Relaxed structures: I4/mmm Ba2SnO4(001) on Imm2 SrSi6N8(100)

5 cells of Ba2SnO4(001) on 2 of SrSi6N8(100), with [120] along [010]; the film is strained by +3.8% and +0.0% in the plane and −1.0% along its normal. The learned potential PET-MAD placed the film on the substrate, for up to three pairs of terminations. DFT then relaxed up to 6 Å on each side of the interface, with the rest of the substrate held and the rest of the film rigid, and the same atoms of each slab alone.

The interface (30 Ba, 80 N, 60 O, 60 Si, 15 Sn and 10 Sr atoms), relaxed in r2SCAN+rVV10:
255
Lattice="0 9.2684 0 -9.6134 0 0 0 0 53.76" pbc="T T F"
N -9.262 4.637 7.207
N -4.455 4.637 7.207
N -6.465 2.546 8.026
N -1.658 2.546 8.026
Si -5.025 3.321 8
Si -0.218 3.321 8
Si -5.03 5.946 8.006
Si -0.223 5.946 8.006
N -6.464 6.727 8.026
N -1.658 6.727 8.026
Si -7.24 3.364 9.302
Si -2.433 3.364 9.302
Si -7.24 5.908 9.302
Si -2.434 5.908 9.302
N -8.914 2.849 9.388
N -4.107 2.849 9.388
N -8.914 6.42 9.392
N -4.107 6.42 9.392
Sr -4.868 9.264 9.665
Sr -0.062 9.264 9.665
N -6.558 2.812 10.845
N -1.751 2.812 10.845
N -6.556 6.452 10.848
N -1.75 6.452 10.848
Si -4.85 3.138 10.994
Si -0.044 3.138 10.994
Si -4.848 6.125 10.996
Si -0.042 6.125 10.996
N -6.997 9.266 11.026
N -2.191 9.266 11.026
Si -7.262 1.507 11.742
Si -2.456 1.507 11.742
N -9.308 4.631 11.65
N -4.501 4.631 11.65
Si -7.262 7.758 11.742
Si -2.455 7.758 11.742
N -8.972 1.814 11.898
N -4.166 1.814 11.898
N -8.972 7.451 11.901
N -4.166 7.451 11.901
Si -4.898 1.177 13.336
Si -0.091 1.177 13.336
N -6.56 1.702 13.336
N -1.753 1.702 13.336
Sr -7.21 4.634 13.336
Sr -2.404 4.634 13.336
N -6.56 7.567 13.336
N -1.753 7.567 13.336
Si -4.898 8.091 13.336
Si -0.091 8.091 13.336
N -8.967 1.829 14.767
N -4.16 1.829 14.767
N -8.967 7.439 14.767
N -4.16 7.439 14.767
Si -7.264 1.487 14.936
Si -2.457 1.487 14.936
Si -7.264 7.781 14.936
Si -2.457 7.781 14.936
N -9.346 4.634 14.974
N -4.539 4.634 14.974
N -6.942 0 15.63
N -2.136 0 15.63
Si -4.861 3.147 15.668
Si -0.054 3.147 15.668
Si -4.861 6.121 15.668
Si -0.054 6.121 15.668
N -6.564 2.805 15.836
N -1.757 2.805 15.836
N -6.564 6.463 15.836
N -1.757 6.463 15.836
Sr -4.807 0 17.268
Sr 0 0 17.268
N -8.963 2.933 17.268
N -4.156 2.933 17.268
Si -7.301 3.457 17.268
Si -2.495 3.457 17.268
Si -7.301 5.812 17.268
Si -2.495 5.812 17.268
N -8.963 6.336 17.268
N -4.156 6.336 17.268
N -6.564 2.805 18.699
N -1.757 2.805 18.699
N -6.564 6.463 18.699
N -1.757 6.463 18.699
N -6.942 0 18.905
N -2.136 0 18.905
Si -4.861 3.147 18.867
Si -0.054 3.147 18.867
Si -4.861 6.121 18.867
Si -0.054 6.121 18.867
Si -7.264 1.487 19.599
Si -2.457 1.487 19.599
N -9.346 4.634 19.562
N -4.539 4.634 19.562
Si -7.264 7.781 19.599
Si -2.457 7.781 19.599
N -8.967 1.829 19.768
N -4.16 1.829 19.768
N -8.967 7.439 19.768
N -4.16 7.439 19.768
Si -4.898 1.177 21.199
Si -0.091 1.177 21.199
N -6.56 1.702 21.199
N -1.753 1.702 21.199
Sr -7.21 4.634 21.199
Sr -2.404 4.634 21.199
N -6.56 7.567 21.199
N -1.753 7.567 21.199
Si -4.898 8.091 21.199
Si -0.091 8.091 21.199
N -8.953 1.825 22.607
N -4.156 1.834 22.62
N -4.177 7.457 22.648
N -8.981 7.478 22.657
Si -7.237 1.513 22.806
Si -2.459 1.512 22.792
N -9.33 4.664 22.848
N -4.539 4.66 22.798
Si -7.253 7.777 22.821
Si -2.475 7.768 22.81
N -6.981 0.014 23.547
N -2.167 0.009 23.51
Si -4.827 3.181 23.527
Si -0.037 3.156 23.487
Si -4.881 6.123 23.534
Si -0.077 6.142 23.544
N -6.526 2.827 23.666
N -1.737 2.825 23.66
N -6.588 6.457 23.712
N -1.784 6.457 23.714
Sr -9.601 0.065 24.777
N -8.868 2.821 25.043
Sr -4.778 0.283 25.14
N -4.112 2.923 25.107
Si -2.438 3.347 25.207
Si -7.21 3.402 25.191
Si -7.311 5.803 25.201
Si -2.481 5.831 25.232
N -4.176 6.238 25.164
N -8.982 6.38 25.166
N -1.598 2.501 26.447
Si -0.129 3.219 26.429
N -6.524 2.679 26.525
Si -5.092 5.668 26.522
Si -0.306 5.891 26.545
N -6.559 6.394 26.601
N -1.772 6.627 26.58
Si -4.873 2.952 26.774
N -9.306 4.549 27.263
O -4.255 1.643 27.473
N -4.455 4.493 27.488
Ba -1.941 2.609 29.238
Ba -5.905 0.862 29.329
Ba -7.577 4.879 29.29
Ba -3.334 6.694 29.324
O -8.653 1.781 29.355
O -6.795 7.586 29.439
O -0.806 5.977 29.468
O -2.518 9.222 29.468
Ba -9.482 8.464 29.567
O -3.83 1.992 31.145
O -6.544 2.93 31.16
O -2.838 4.671 31.204
O -5.575 5.601 31.216
O -9.479 3.826 31.304
Sn -2.787 0.093 31.432
Sn -8.568 1.978 31.355
Sn -0.814 5.653 31.426
Sn -6.588 7.496 31.407
O -4.685 8.435 31.354
O -7.597 0.113 31.546
O -0.863 1.037 31.546
Sn -4.693 3.8 31.516
O -8.513 6.584 31.569
O -1.815 7.502 31.659
Ba -5.667 1.002 33.286
Ba -1.778 2.886 33.29
Ba -7.599 4.711 33.294
Ba -3.746 6.599 33.298
Ba -9.474 8.459 33.314
O -8.46 2.086 33.412
O -6.47 7.432 33.443
O -2.932 0.245 33.453
O -4.698 3.777 33.501
O -0.903 5.499 33.456
O -5.655 1.024 35.912
O -1.81 2.878 35.912
O -7.577 4.732 35.912
O -3.732 6.585 35.912
O -9.5 8.439 35.912
Ba -2.768 0.099 36.051
Ba -8.536 1.953 36.051
Ba -4.69 3.806 36.051
Ba -0.845 5.66 36.051
Ba -6.613 7.514 36.051
O -7.576 0.099 37.965
Sn -5.653 1.025 37.965
O -0.845 1.026 37.964
O -3.731 1.953 37.965
O -6.613 2.879 37.964
Sn -1.808 2.879 37.965
O -9.499 3.807 37.965
Sn -7.576 4.733 37.965
O -2.768 4.733 37.964
O -5.653 5.66 37.965
O -8.536 6.586 37.964
Sn -3.731 6.586 37.965
O -1.808 7.514 37.965
Sn -9.498 8.44 37.965
O -4.691 8.44 37.964
Ba -2.768 0.099 39.877
Ba -8.536 1.953 39.877
Ba -4.691 3.806 39.877
Ba -0.845 5.66 39.877
Ba -6.613 7.514 39.877
O -5.656 1.025 40.018
O -1.81 2.878 40.018
O -7.578 4.732 40.018
O -3.733 6.586 40.018
O -9.501 8.44 40.018
O -2.771 0.102 42.469
O -8.539 1.955 42.469
O -4.694 3.809 42.469
O -0.849 5.663 42.469
O -6.617 7.516 42.469
Ba -5.656 1.024 42.612
Ba -1.811 2.878 42.612
Ba -7.579 4.731 42.612
Ba -3.734 6.585 42.612
Ba -9.502 8.439 42.612
O -7.579 0.099 44.515
Sn -2.77 0.1 44.521
O -0.848 1.026 44.523
Sn -8.538 1.954 44.521
O -3.734 1.952 44.515
O -6.616 2.88 44.523
O -9.502 3.806 44.515
Sn -4.693 3.807 44.521
O -2.771 4.734 44.523
O -5.656 5.66 44.515
Sn -0.847 5.661 44.521
O -8.539 6.587 44.523
Sn -6.615 7.515 44.521
O -1.811 7.514 44.515
O -4.694 8.441 44.523
Ba -5.649 1.023 46.423
Ba -1.804 2.877 46.423
Ba -7.572 4.731 46.423
Ba -3.726 6.584 46.423
Ba -9.494 8.438 46.423
O -2.776 0.098 46.545
O -8.544 1.952 46.545
O -4.698 3.805 46.545
O -0.853 5.659 46.545
O -6.621 7.513 46.545

The strained slab of I4/mmm Ba2SnO4(001) alone (30 Ba, 60 O and 15 Sn atoms), relaxed in r2SCAN+rVV10:
105
Lattice="0 9.2684 0 -9.6134 0 0 0 0 30.24" pbc="T T F"
O -2.766 0.076 6.533
O -8.534 1.929 6.533
O -4.689 3.783 6.533
O -0.844 5.637 6.533
O -6.612 7.49 6.533
Ba -5.648 1.004 6.671
Ba -1.802 2.857 6.671
Ba -7.57 4.711 6.671
Ba -3.725 6.564 6.671
Ba -9.493 8.418 6.671
O -7.572 0.076 8.563
Sn -2.765 0.076 8.555
O -0.842 1.003 8.556
Sn -8.533 1.93 8.555
O -3.726 1.93 8.563
O -6.61 2.857 8.556
O -9.494 3.784 8.563
Sn -4.687 3.784 8.555
O -2.765 4.71 8.556
O -5.649 5.637 8.563
Sn -0.842 5.637 8.555
O -8.533 6.564 8.556
Sn -6.61 7.491 8.555
O -1.804 7.491 8.563
O -4.688 8.418 8.556
Ba -5.648 1.003 10.473
Ba -1.803 2.857 10.473
Ba -7.571 4.711 10.473
Ba -3.726 6.564 10.473
Ba -9.494 8.418 10.473
O -2.765 0.076 10.607
O -8.533 1.93 10.607
O -4.688 3.784 10.607
O -0.843 5.637 10.607
O -6.611 7.491 10.607
O -5.65 1.003 13.068
O -1.805 2.856 13.068
O -7.573 4.71 13.068
O -3.727 6.564 13.068
O -9.495 8.417 13.068
Ba -2.763 0.077 13.208
Ba -8.531 1.931 13.208
Ba -4.686 3.784 13.208
Ba -0.84 5.638 13.208
Ba -6.608 7.492 13.208
O -7.571 0.077 15.122
Sn -5.648 1.004 15.121
O -0.84 1.004 15.12
O -3.726 1.931 15.122
O -6.608 2.857 15.12
Sn -1.803 2.857 15.121
O -9.494 3.785 15.122
Sn -7.571 4.711 15.121
O -2.763 4.711 15.12
O -5.649 5.638 15.122
O -8.531 6.565 15.12
Sn -3.726 6.564 15.121
O -1.803 7.492 15.122
Sn -9.494 8.418 15.121
O -4.686 8.418 15.12
Ba -2.763 0.077 17.033
Ba -8.531 1.931 17.033
Ba -4.686 3.784 17.033
Ba -0.84 5.638 17.033
Ba -6.608 7.492 17.033
O -5.651 1.003 17.175
O -1.805 2.857 17.175
O -7.573 4.71 17.175
O -3.728 6.564 17.175
O -9.496 8.418 17.175
O -2.766 0.08 19.625
O -8.534 1.933 19.625
O -4.689 3.787 19.625
O -0.844 5.641 19.625
O -6.612 7.495 19.625
Ba -5.651 1.002 19.768
Ba -1.806 2.856 19.768
Ba -7.574 4.709 19.768
Ba -3.729 6.563 19.768
Ba -9.497 8.417 19.768
O -7.574 0.077 21.672
Sn -2.765 0.078 21.678
O -0.844 1.004 21.679
Sn -8.533 1.932 21.678
O -3.729 1.931 21.672
O -6.612 2.858 21.679
O -9.497 3.784 21.672
Sn -4.688 3.785 21.678
O -2.766 4.712 21.679
O -5.651 5.638 21.672
Sn -0.843 5.639 21.678
O -8.534 6.566 21.679
Sn -6.611 7.493 21.678
O -1.806 7.492 21.672
O -4.689 8.419 21.679
Ba -5.644 1.002 23.58
Ba -1.799 2.855 23.58
Ba -7.567 4.709 23.58
Ba -3.721 6.562 23.58
Ba -9.489 8.416 23.58
O -2.771 0.076 23.701
O -8.539 1.93 23.701
O -4.693 3.783 23.701
O -0.848 5.637 23.701
O -6.616 7.491 23.701
